Relaxed structures: Ag9In4 with Zn on 2 of 16 In sites

The cell and atoms relaxed within their starting symmetry. The learned potential PET-MAD chose the sites of any additives.

The crystal (Ag36In14Zn2), relaxed in r2SCAN:
{"group": "Cmm2", "cell": {"a": 13.916, "b": 14.002, "c": 9.883}, "sites": [["Ag", "2a", 0, 0, 0.3579], ["Ag", "2a", 0, 0, 0.6428], ["Ag", "2b", 0, 0.5, 0.1559], ["Ag", "2b", 0, 0.5, 0.8609], ["Ag", "4d", 0.1076, 0, 0.1036], ["Ag", "4d", 0.1659, 0.5, 0.3348], ["Ag", "4d", 0.1768, 0, 0.8239], ["Ag", "4d", 0.1826, 0, 0.526], ["Ag", "4e", 0, 0.105, 0.8918], ["Ag", "4e", 0, 0.1691, 0.1705], ["Ag", "4e", 0, 0.1937, 0.4572], ["Ag", "4e", 0, 0.3319, 0.6685], ["Ag", "8f", 0.1293, 0.3284, 0.1944], ["Ag", "8f", 0.1723, 0.3205, 0.4936], ["Ag", "8f", 0.1754, 0.353, 0.8164], ["Ag", "8f", 0.1778, 0.1803, 0.0044], ["In", "4d", 0.1216, 0.5, 0.6225], ["In", "4d", 0.187, 0.5, 0.036], ["In", "4e", 0, 0.31, 0.9646], ["In", "8f", 0.1366, 0.1714, 0.6835], ["In", "8f", 0.1759, 0.1394, 0.3071], ["Zn", "4e", 0, 0.3927, 0.3928]]}
